Relaxed structures: I-4 Ti3Ge(110) on P-6m2 WC(11-20)

2 cells of Ti3Ge(110) on 5 of WC(11-20), with [001] along [1-100]; the film is strained by −1.7% and −1.9% in the plane and +1.2% along its normal. The learned potential PET-MAD placed the film on the substrate, for up to three pairs of terminations. DFT then relaxed up to 6 Å on each side of the interface, with the rest of the substrate held and the rest of the film rigid, and the same atoms of each slab alone.

The interface (40 C, 16 Ge, 48 Ti and 40 W atoms), relaxed in r2SCAN+rVV10:
144
Lattice="0 5.0315 0 -14.1644 0 0 0 0 38.4" pbc="T T F"
C -12.747 0.961 6.989
C -9.914 0.961 6.989
C -7.081 0.961 6.989
C -4.248 0.961 6.989
C -1.415 0.961 6.989
W -11.332 2.423 6.956
W -8.499 2.423 6.956
W -5.666 2.423 6.956
W -2.833 2.423 6.956
W 0 2.423 6.956
W -11.331 0.006 8.253
W -8.498 0.006 8.253
W -5.665 0.006 8.253
W -2.832 0.006 8.253
W 0.001 0.006 8.253
C -12.749 3.365 8.284
C -9.916 3.365 8.284
C -7.083 3.365 8.284
C -4.25 3.365 8.284
C -1.417 3.365 8.284
C -12.75 0.836 9.754
C -9.917 0.836 9.754
C -7.084 0.836 9.754
C -4.251 0.836 9.754
C -1.418 0.836 9.754
W -11.332 2.526 9.754
W -8.499 2.526 9.754
W -5.666 2.526 9.754
W -2.833 2.526 9.754
W 0 2.526 9.754
W -11.331 0 11.198
W -8.498 0 11.198
W -5.665 0 11.198
W -2.832 0 11.198
W 0.001 0 11.198
C -12.75 3.351 11.203
C -9.917 3.351 11.203
C -7.084 3.351 11.203
C -4.252 3.351 11.203
C -1.419 3.351 11.203
C -12.745 0.847 12.639
C -9.914 0.835 12.647
C -7.082 0.831 12.649
C -1.421 0.85 12.644
C -4.248 0.841 12.652
W -11.333 2.515 12.658
W -8.5 2.507 12.656
W -5.665 2.509 12.657
W -2.832 2.522 12.661
W -0.001 2.527 12.653
W -2.837 0.01 14.107
W 0.001 0.027 14.074
C -9.917 3.338 14.118
C -7.084 3.335 14.101
C -12.749 3.369 14.104
C -4.245 3.352 14.119
C -1.415 3.381 14.105
W -11.328 5.027 14.094
W -8.498 5.011 14.103
W -5.665 5.02 14.104
C -12.711 0.867 15.518
C -1.447 0.882 15.532
C -9.915 0.776 15.595
C -7.088 0.836 15.571
C -4.247 0.817 15.605
W -11.325 2.507 15.585
W -8.519 2.462 15.561
W -5.656 2.494 15.561
W -2.83 2.528 15.592
W -0.002 2.596 15.571
C -7.092 3.408 16.755
W -14.156 0.148 16.873
C -12.82 3.486 16.962
C -1.364 3.518 16.969
W -8.523 4.891 16.996
W -5.68 4.929 16.971
W -11.316 4.956 16.996
W -2.825 5.012 17.044
C -4.155 3.35 17.087
C -9.971 3.228 17.2
Ti -7.115 2.034 18.15
Ti -11.808 2.204 18.299
Ti -2.442 2.395 18.404
Ti -14.157 3.529 18.756
Ge -4.616 1.083 19.248
Ti -4.669 3.586 19.177
Ge -0.135 1.132 19.307
Ti -9.56 1.032 19.396
Ti -9.544 3.542 19.441
Ge -7.099 4.609 19.372
Ge -11.867 4.677 19.616
Ti -2.362 4.91 20.092
Ti -6.651 2.437 21.014
Ti -12.286 2.418 21.314
Ti -1.111 2.568 21.318
Ti -13.799 4.806 21.36
Ti -8.147 0.208 21.626
Ti -3.77 2.411 21.588
Ti -5.207 4.874 21.608
Ti -10.742 5.017 21.834
Ti -9.33 2.37 22.645
Ti -2.243 4.721 22.804
Ge -0.051 1.276 23.301
Ge -7.108 3.724 23.288
Ge -4.193 1.014 23.815
Ti -6.768 1.216 23.832
Ge -11.276 3.53 23.815
Ti -13.85 3.732 23.832
Ti -11.819 1.033 24.241
Ti -4.737 3.549 24.241
Ti -2.166 2.43 24.37
Ti -9.248 4.946 24.37
Ti -9.707 2.431 25.766
Ti -2.625 4.947 25.766
Ti -0.051 1.045 25.895
Ti -7.133 3.561 25.895
Ge -7.674 1.004 26.322
Ti -5.102 1.243 26.305
Ge -0.592 3.52 26.322
Ti -12.184 3.759 26.305
Ge -11.778 1.264 26.864
Ge -4.696 3.78 26.864
Ti -2.555 2.201 27.331
Ti -9.637 4.717 27.331
Ti -13.727 2.362 28.441
Ti -6.645 4.877 28.441
Ti -1.022 0.034 28.546
Ti -8.105 2.55 28.546
Ti -3.712 0.035 28.929
Ti -10.795 2.551 28.929
Ti -5.179 2.371 28.971
Ti -12.261 4.886 28.971
Ti -2.237 2.173 30.046
Ti -9.319 4.689 30.046
Ge -7.115 1.177 30.643
Ge -0.033 3.693 30.643
Ti -13.82 1.166 30.868
Ti -6.738 3.682 30.868
Ge -11.289 1.053 31.291
Ge -4.207 3.569 31.291
Ti -4.659 1.081 31.353
Ti -11.742 3.596 31.353
Ti -9.173 2.364 31.475
Ti -2.091 4.88 31.475

The strained slab of I-4 Ti3Ge(110) alone (16 Ge and 48 Ti atoms), relaxed in r2SCAN+rVV10:
64
Lattice="0 5.0315 0 -14.1644 0 0 0 0 25.92" pbc="T T F"
Ti -2.716 2.331 6.61
Ti -9.798 4.846 6.61
Ti -7.238 0.96 6.731
Ti -0.155 3.476 6.731
Ge -0.646 0.946 6.757
Ge -7.728 3.461 6.757
Ti -12.262 1.06 7.118
Ti -5.18 3.575 7.118
Ge -4.775 1.08 7.332
Ge -11.857 3.595 7.332
Ti -9.681 2.104 8.005
Ti -2.598 4.619 8.005
Ti -6.711 2.303 9.068
Ti -1.114 2.486 9.101
Ti -13.793 4.818 9.068
Ti -8.196 5.002 9.101
Ti -3.784 2.46 9.455
Ti -10.867 4.976 9.455
Ti -12.334 2.294 9.568
Ti -5.252 4.81 9.568
Ti -9.364 2.151 10.685
Ti -2.281 4.667 10.685
Ge -0.124 1.209 11.161
Ge -7.206 3.725 11.161
Ge -4.23 0.975 11.704
Ti -6.805 1.177 11.721
Ge -11.312 3.49 11.704
Ti -13.887 3.692 11.721
Ti -11.856 0.994 12.13
Ti -4.774 3.51 12.13
Ti -2.203 2.391 12.259
Ti -9.285 4.907 12.259
Ti -9.744 2.392 13.655
Ti -2.662 4.907 13.655
Ti -0.087 1.006 13.784
Ti -7.17 3.521 13.784
Ge -7.711 0.965 14.211
Ti -5.139 1.204 14.194
Ge -0.629 3.481 14.211
Ti -12.221 3.719 14.194
Ge -11.815 1.225 14.754
Ge -4.733 3.74 14.754
Ti -2.592 2.162 15.22
Ti -9.674 4.678 15.22
Ti -13.764 2.322 16.33
Ti -6.682 4.838 16.33
Ti -8.141 2.51 16.435
Ti -1.059 5.026 16.435
Ti -10.831 2.511 16.818
Ti -3.749 5.027 16.818
Ti -5.216 2.331 16.86
Ti -12.298 4.847 16.86
Ti -2.274 2.134 17.935
Ti -9.356 4.649 17.935
Ge -7.152 1.138 18.532
Ge -0.07 3.654 18.532
Ti -13.857 1.127 18.757
Ti -6.774 3.642 18.757
Ge -11.326 1.014 19.18
Ti -4.696 1.041 19.242
Ge -4.244 3.53 19.18
Ti -11.778 3.557 19.242
Ti -9.21 2.325 19.364
Ti -2.127 4.84 19.364
